Relaxed structures from a DFT study of SiCl4 adsorbed on bare amorphous Al2O3

They can include metastable forms and reference structures, such as a clean host or a free molecule. Learned potentials proposed many of the starting structures, and made any amorphous part.

A slab (Al36Cl4H6O57Si), relaxed in r2SCAN+rVV10 with the first 52 atoms held:
104
Lattice="10.3634 0 0 -0.0736 10.699 0 0 0 31" pbc="T T F"
H 0.559 4.656 5
H 9.607 0.713 5.199
H 5.632 10.403 5.731
O 0.467 5.129 5.829
O 9.748 10.666 5.761
H 9.216 6.821 6.071
O 5.081 10.394 6.52
H 5.85 3.325 6.611
H 1.074 0.032 6.696
O 8.667 6.339 6.703
O 9.895 2.857 6.856
O 7.309 9.059 6.923
O 7.394 1.112 7.008
O 5.21 2.731 7.013
O 2.407 3.369 7.13
Al 9.449 4.684 7.081
Al 1.776 5.05 7.104
O 2.843 6.349 7.106
Al 8.641 10.293 7.097
O 1.708 0.529 7.281
Al 1.059 2.227 7.485
Al 5.694 1.061 7.626
O 7.882 4.029 7.639
O 9.609 8.793 7.656
Al 8.473 2.212 7.85
Al 5.698 9.097 7.78
Al 8.071 7.673 7.858
O 3.776 9.044 8.201
Al 3.864 3.176 8.336
O 0.419 4.942 8.326
O 9.387 0.712 8.424
Al 3.141 7.388 8.432
O 4.031 1.361 8.509
O 6.329 7.542 8.528
Al 2.936 10.63 8.5
O 5.972 10.427 8.972
Al 6.879 4.149 9.114
O 0.801 2.328 9.245
O 5.134 4.168 9.174
Al 10.305 8.272 9.16
O 1.593 7.613 9.329
O 9.011 7.104 9.36
O 7.605 2.534 9.503
O 2.728 4.054 9.619
Al 0.226 0.58 9.739
O 4.096 6.629 9.674
Al 0.954 4.024 9.782
O 1.936 10.629 9.955
O 7.274 5.504 10.122
Al 5.875 6.843 10.183
O 9.971 9.604 10.252
Al 4.009 4.947 10.604
Al 5.867 10.114 10.68
Al 8.937 6.026 10.763
Al 8.109 1.83 10.992
O 10.129 4.628 10.976
Al 1.883 7.186 11.057
O 9.784 1.356 11.169
O 6.263 8.399 11.163
O 7.283 0.339 11.41
O 0.155 7.333 11.519
O 2.473 5.623 11.626
O 5.216 5.937 11.643
O 4.397 10.554 11.589
O 4.544 3.463 11.725
Al 2.5 10.37 11.692
Al 10.109 8.996 11.894
O 2.602 8.515 11.96
O 2.275 1.44 12.323
O 7.552 2.709 12.476
O 8.536 5.865 12.492
O 0.789 10.238 12.544
Al 0.458 1.288 12.653
O 8.563 8.993 12.746
Al 6.898 8.354 12.836
Al 3.448 2.603 12.854
Al 5.893 3.244 12.882
Al 9.898 4.651 12.861
Al 7.898 10.612 13.019
O 0.034 2.947 13.145
Al 4.88 0.038 13.371
Al 2.398 5.367 13.396
Al 5.129 6.049 13.366
O 4.968 1.803 13.559
O 6.377 9.937 13.599
O 9.123 0.911 13.803
O 0.713 5.61 13.787
Al 2.74 8.354 13.787
Al 8.782 2.631 13.878
O 2.952 3.855 13.891
O 6.096 4.652 13.924
O 3.539 6.677 13.91
O 6.44 7.091 13.87
Al 7.731 5.742 14.136
O 3.553 9.837 14.078
O 8.717 4.257 14.382
Al 0.005 6.997 14.595
O 1.216 8.154 14.579
O 8.781 6.825 15.092
Cl 7.247 1.946 16.056
Cl 8.615 9.667 16.455
Cl 0.142 1.789 16.558
Si 8.754 0.891 17.02
Cl 8.397 1.067 18.995

A slab (Al36Cl4H6O57Si), relaxed in r2SCAN+rVV10 with the first 52 atoms held:
104
Lattice="10.3634 0 0 -0.0736 10.699 0 0 0 31" pbc="T T F"
H 0.559 4.656 5
H 9.607 0.713 5.199
H 5.632 10.403 5.731
O 0.467 5.129 5.829
O 9.748 10.666 5.761
H 9.216 6.821 6.071
O 5.081 10.394 6.52
H 5.85 3.325 6.611
H 1.074 0.032 6.696
O 8.667 6.339 6.703
O 9.895 2.857 6.856
O 7.309 9.059 6.923
O 7.394 1.112 7.008
O 5.21 2.731 7.013
O 2.407 3.369 7.13
Al 9.449 4.684 7.081
Al 1.776 5.05 7.104
O 2.843 6.349 7.106
Al 8.641 10.293 7.097
O 1.708 0.529 7.281
Al 1.059 2.227 7.485
Al 5.694 1.061 7.626
O 7.882 4.029 7.639
O 9.609 8.793 7.656
Al 8.473 2.212 7.85
Al 5.698 9.097 7.78
Al 8.071 7.673 7.858
O 3.776 9.044 8.201
Al 3.864 3.176 8.336
O 0.419 4.942 8.326
O 9.387 0.712 8.424
Al 3.141 7.388 8.432
O 4.031 1.361 8.509
O 6.329 7.542 8.528
Al 2.936 10.63 8.5
O 5.972 10.427 8.972
Al 6.879 4.149 9.114
O 0.801 2.328 9.245
O 5.134 4.168 9.174
Al 10.305 8.272 9.16
O 1.593 7.613 9.329
O 9.011 7.104 9.36
O 7.605 2.534 9.503
O 2.728 4.054 9.619
Al 0.226 0.58 9.739
O 4.096 6.629 9.674
Al 0.954 4.024 9.782
O 1.936 10.629 9.955
O 7.274 5.504 10.122
Al 5.875 6.843 10.183
O 9.971 9.604 10.252
Al 4.009 4.947 10.604
Al 5.869 10.114 10.678
Al 8.935 6.026 10.761
Al 8.113 1.833 10.996
O 10.125 4.624 10.977
Al 1.881 7.185 11.056
O 9.79 1.357 11.178
O 6.265 8.399 11.159
O 7.282 0.342 11.409
O 0.155 7.335 11.518
O 2.469 5.621 11.624
O 5.213 5.939 11.642
O 4.398 10.551 11.586
O 4.555 3.461 11.722
Al 2.504 10.367 11.689
Al 10.107 8.997 11.894
O 2.601 8.514 11.957
O 2.288 1.438 12.318
O 7.564 2.709 12.484
O 8.531 5.875 12.486
O 0.789 10.239 12.544
Al 0.479 1.291 12.657
O 8.561 8.995 12.745
Al 3.459 2.603 12.85
Al 6.898 8.35 12.832
Al 5.904 3.242 12.883
Al 9.887 4.652 12.858
Al 7.887 10.611 13.021
O 0.046 2.945 13.159
Al 4.878 0.035 13.367
Al 2.389 5.365 13.395
Al 5.12 6.048 13.364
O 4.977 1.799 13.559
O 6.369 9.929 13.595
O 9.085 0.908 13.831
O 0.704 5.607 13.786
Al 2.736 8.351 13.783
Al 8.813 2.628 13.895
O 2.955 3.855 13.882
O 6.09 4.655 13.92
O 3.531 6.676 13.908
O 6.43 7.092 13.866
Al 7.718 5.745 14.126
O 3.544 9.839 14.071
O 8.694 4.258 14.363
Al -0.004 6.996 14.596
O 1.212 8.149 14.574
O 8.771 6.813 15.085
Cl 1.358 0.741 15.76
Cl 8.93 9.608 16.448
Cl 8.875 2.235 16.619
Si 10.059 0.562 16.887
Cl 0.216 0.547 18.838

A slab (Al36Cl4H6O57Si), relaxed in r2SCAN+rVV10 with the first 52 atoms held:
104
Lattice="10.3634 0 0 -0.0736 10.699 0 0 0 31" pbc="T T F"
H 0.559 4.656 5
H 9.607 0.713 5.199
H 5.632 10.403 5.731
O 0.467 5.129 5.829
O 9.748 10.666 5.761
H 9.216 6.821 6.071
O 5.081 10.394 6.52
H 5.85 3.325 6.611
H 1.074 0.032 6.696
O 8.667 6.339 6.703
O 9.895 2.857 6.856
O 7.309 9.059 6.923
O 7.394 1.112 7.008
O 5.21 2.731 7.013
O 2.407 3.369 7.13
Al 9.449 4.684 7.081
Al 1.776 5.05 7.104
O 2.843 6.349 7.106
Al 8.641 10.293 7.097
O 1.708 0.529 7.281
Al 1.059 2.227 7.485
Al 5.694 1.061 7.626
O 7.882 4.029 7.639
O 9.609 8.793 7.656
Al 8.473 2.212 7.85
Al 5.698 9.097 7.78
Al 8.071 7.673 7.858
O 3.776 9.044 8.201
Al 3.864 3.176 8.336
O 0.419 4.942 8.326
O 9.387 0.712 8.424
Al 3.141 7.388 8.432
O 4.031 1.361 8.509
O 6.329 7.542 8.528
Al 2.936 10.63 8.5
O 5.972 10.427 8.972
Al 6.879 4.149 9.114
O 0.801 2.328 9.245
O 5.134 4.168 9.174
Al 10.305 8.272 9.16
O 1.593 7.613 9.329
O 9.011 7.104 9.36
O 7.605 2.534 9.503
O 2.728 4.054 9.619
Al 0.226 0.58 9.739
O 4.096 6.629 9.674
Al 0.954 4.024 9.782
O 1.936 10.629 9.955
O 7.274 5.504 10.122
Al 5.875 6.843 10.183
O 9.971 9.604 10.252
Al 4.009 4.947 10.604
Al 5.894 10.108 10.678
Al 8.942 6.034 10.778
Al 8.096 1.83 10.996
O 10.143 4.615 11
Al 1.834 7.177 11.052
O 6.298 8.392 11.147
O 9.779 1.369 11.177
O 7.255 0.367 11.477
O 0.111 7.351 11.51
O 4.403 10.539 11.541
O 2.455 5.627 11.62
O 5.208 5.951 11.647
O 4.574 3.485 11.704
Al 2.53 10.356 11.695
O 2.55 8.513 11.933
Al 10.092 9.03 11.925
O 2.349 1.491 12.215
O 7.584 2.798 12.414
Al 0.601 1.378 12.518
O 8.523 5.838 12.499
O 0.77 10.317 12.552
Al 3.499 2.63 12.83
Al 6.911 8.337 12.827
O 8.547 9.06 12.785
Al 5.926 3.272 12.852
Al 9.879 4.638 12.886
Al 7.789 10.629 13.144
O 0.001 2.877 13.193
Al 4.852 0.046 13.319
Al 2.387 5.378 13.388
Al 5.122 6.056 13.368
O 5.003 1.808 13.514
O 6.273 9.858 13.593
O 0.704 5.58 13.808
Al 2.698 8.369 13.751
Al 8.729 2.63 13.875
O 2.955 3.862 13.862
O 6.085 4.655 13.927
O 3.525 6.7 13.895
O 6.44 7.085 13.869
O 3.415 9.932 13.935
Al 7.725 5.743 14.148
O 8.663 0.971 14.196
O 8.698 4.239 14.414
O 1.176 8.153 14.524
Al 0.041 6.925 14.756
O 8.77 6.808 15.097
Cl 1.001 6.165 17.027
Cl 3.595 8.269 16.956
Cl 0.506 9.424 17.499
Si 1.797 7.92 17.794
Cl 2.041 7.574 19.768

A slab (Al36Cl4H6O57Si), relaxed in r2SCAN+rVV10 with the first 52 atoms held:
104
Lattice="10.3634 0 0 -0.0736 10.699 0 0 0 31" pbc="T T F"
H 0.559 4.656 5
H 9.607 0.713 5.199
H 5.632 10.403 5.731
O 0.467 5.129 5.829
O 9.748 10.666 5.761
H 9.216 6.821 6.071
O 5.081 10.394 6.52
H 5.85 3.325 6.611
H 1.074 0.032 6.696
O 8.667 6.339 6.703
O 9.895 2.857 6.856
O 7.309 9.059 6.923
O 7.394 1.112 7.008
O 5.21 2.731 7.013
O 2.407 3.369 7.13
Al 9.449 4.684 7.081
Al 1.776 5.05 7.104
O 2.843 6.349 7.106
Al 8.641 10.293 7.097
O 1.708 0.529 7.281
Al 1.059 2.227 7.485
Al 5.694 1.061 7.626
O 7.882 4.029 7.639
O 9.609 8.793 7.656
Al 8.473 2.212 7.85
Al 5.698 9.097 7.78
Al 8.071 7.673 7.858
O 3.776 9.044 8.201
Al 3.864 3.176 8.336
O 0.419 4.942 8.326
O 9.387 0.712 8.424
Al 3.141 7.388 8.432
O 4.031 1.361 8.509
O 6.329 7.542 8.528
Al 2.936 10.63 8.5
O 5.972 10.427 8.972
Al 6.879 4.149 9.114
O 0.801 2.328 9.245
O 5.134 4.168 9.174
Al 10.305 8.272 9.16
O 1.593 7.613 9.329
O 9.011 7.104 9.36
O 7.605 2.534 9.503
O 2.728 4.054 9.619
Al 0.226 0.58 9.739
O 4.096 6.629 9.674
Al 0.954 4.024 9.782
O 1.936 10.629 9.955
O 7.274 5.504 10.122
Al 5.875 6.843 10.183
O 9.971 9.604 10.252
Al 4.009 4.947 10.604
Al 5.89 10.115 10.676
Al 8.961 6.053 10.785
Al 8.101 1.834 10.997
O 10.136 4.608 11.004
Al 1.821 7.164 11.044
O 6.297 8.392 11.134
O 9.781 1.384 11.173
O 7.25 0.376 11.481
O 0.086 7.324 11.464
O 4.392 10.537 11.527
O 2.457 5.625 11.624
O 4.58 3.47 11.671
O 5.207 5.965 11.658
Al 2.52 10.361 11.686
O 2.52 8.52 11.901
Al 10.115 9.001 11.957
O 2.342 1.51 12.199
O 7.596 2.818 12.413
Al 0.6 1.388 12.509
O 8.541 5.847 12.534
O 0.765 10.336 12.54
Al 3.5 2.634 12.811
Al 5.918 3.24 12.813
Al 6.91 8.331 12.798
O 8.542 9.049 12.795
Al 9.904 4.633 12.875
Al 7.774 10.619 13.147
O -0.013 2.872 13.211
Al 4.829 0.034 13.305
Al 2.393 5.387 13.401
Al 5.103 6.072 13.376
O 5.001 1.794 13.49
O 6.246 9.833 13.554
Al 2.631 8.387 13.722
O 3.018 3.887 13.843
O 0.702 5.56 13.792
Al 8.722 2.631 13.896
O 6.068 4.636 13.873
O 3.519 6.741 13.885
O 6.508 7.055 13.867
O 3.374 9.939 13.905
Al 7.65 5.62 14.075
O 8.602 0.978 14.213
O 1.039 8.159 14.328
O 8.696 4.249 14.45
Al 0.337 6.777 15.038
O 8.877 6.772 15.326
Cl 7.377 9.146 16.427
Cl 1.417 6.084 16.735
Si 8.057 7.257 16.655
Cl 6.499 5.938 16.8
Cl 9.085 7.19 18.377

A slab (Al36Cl4H6O57Si), relaxed in r2SCAN+rVV10 with the first 52 atoms held:
104
Lattice="10.3634 0 0 -0.0736 10.699 0 0 0 31" pbc="T T F"
H 0.559 4.656 5
H 9.607 0.713 5.199
H 5.632 10.403 5.731
O 0.467 5.129 5.829
O 9.748 10.666 5.761
H 9.216 6.821 6.071
O 5.081 10.394 6.52
H 5.85 3.325 6.611
H 1.074 0.032 6.696
O 8.667 6.339 6.703
O 9.895 2.857 6.856
O 7.309 9.059 6.923
O 7.394 1.112 7.008
O 5.21 2.731 7.013
O 2.407 3.369 7.13
Al 9.449 4.684 7.081
Al 1.776 5.05 7.104
O 2.843 6.349 7.106
Al 8.641 10.293 7.097
O 1.708 0.529 7.281
Al 1.059 2.227 7.485
Al 5.694 1.061 7.626
O 7.882 4.029 7.639
O 9.609 8.793 7.656
Al 8.473 2.212 7.85
Al 5.698 9.097 7.78
Al 8.071 7.673 7.858
O 3.776 9.044 8.201
Al 3.864 3.176 8.336
O 0.419 4.942 8.326
O 9.387 0.712 8.424
Al 3.141 7.388 8.432
O 4.031 1.361 8.509
O 6.329 7.542 8.528
Al 2.936 10.63 8.5
O 5.972 10.427 8.972
Al 6.879 4.149 9.114
O 0.801 2.328 9.245
O 5.134 4.168 9.174
Al 10.305 8.272 9.16
O 1.593 7.613 9.329
O 9.011 7.104 9.36
O 7.605 2.534 9.503
O 2.728 4.054 9.619
Al 0.226 0.58 9.739
O 4.096 6.629 9.674
Al 0.954 4.024 9.782
O 1.936 10.629 9.955
O 7.274 5.504 10.122
Al 5.875 6.843 10.183
O 9.971 9.604 10.252
Al 4.009 4.947 10.604
Al 5.845 10.153 10.683
Al 8.973 6.051 10.764
Al 8.085 1.872 11.037
O 10.152 4.611 10.954
Al 1.836 7.164 11.021
O 9.773 1.469 11.137
O 6.225 8.414 11.143
O 0.074 7.236 11.427
O 7.247 0.378 11.46
O 4.359 10.586 11.579
O 4.525 3.482 11.72
O 2.43 5.62 11.652
O 5.197 5.976 11.658
Al 2.457 10.452 11.665
O 2.54 8.547 11.834
Al 10.2 8.912 12.057
O 2.163 1.587 12.283
O 7.522 2.768 12.542
O 0.793 10.338 12.457
O 8.589 5.663 12.564
Al 0.352 1.342 12.661
Al 10.068 4.642 12.742
Al 3.39 2.652 12.839
Al 6.852 8.374 12.795
O 8.527 8.952 12.758
Al 5.827 3.184 12.915
Al 7.866 10.586 13.064
O 10.194 3.01 13.335
Al 4.809 0.035 13.371
Al 2.384 5.414 13.431
Al 5.039 6.103 13.365
O 4.85 1.792 13.535
Al 2.561 8.427 13.631
O 6.298 9.895 13.576
O 9.197 0.857 13.689
O 6.492 7.059 13.839
O 3.006 3.932 13.902
O 5.991 4.666 13.879
O 0.698 5.559 13.884
O 3.459 6.793 13.885
O 0.805 8.217 13.852
Al 7.552 5.603 13.964
O 3.391 9.88 13.992
Al 8.592 2.503 14.083
O 8.392 4.191 14.834
Al 0.242 6.971 14.893
O 8.942 6.44 15.386
Cl 7.214 1.681 15.591
Si 8.818 5.002 16.196
Cl 1.416 7.183 16.653
Cl 0.041 4.123 17.035
Cl 7.285 5.147 17.487
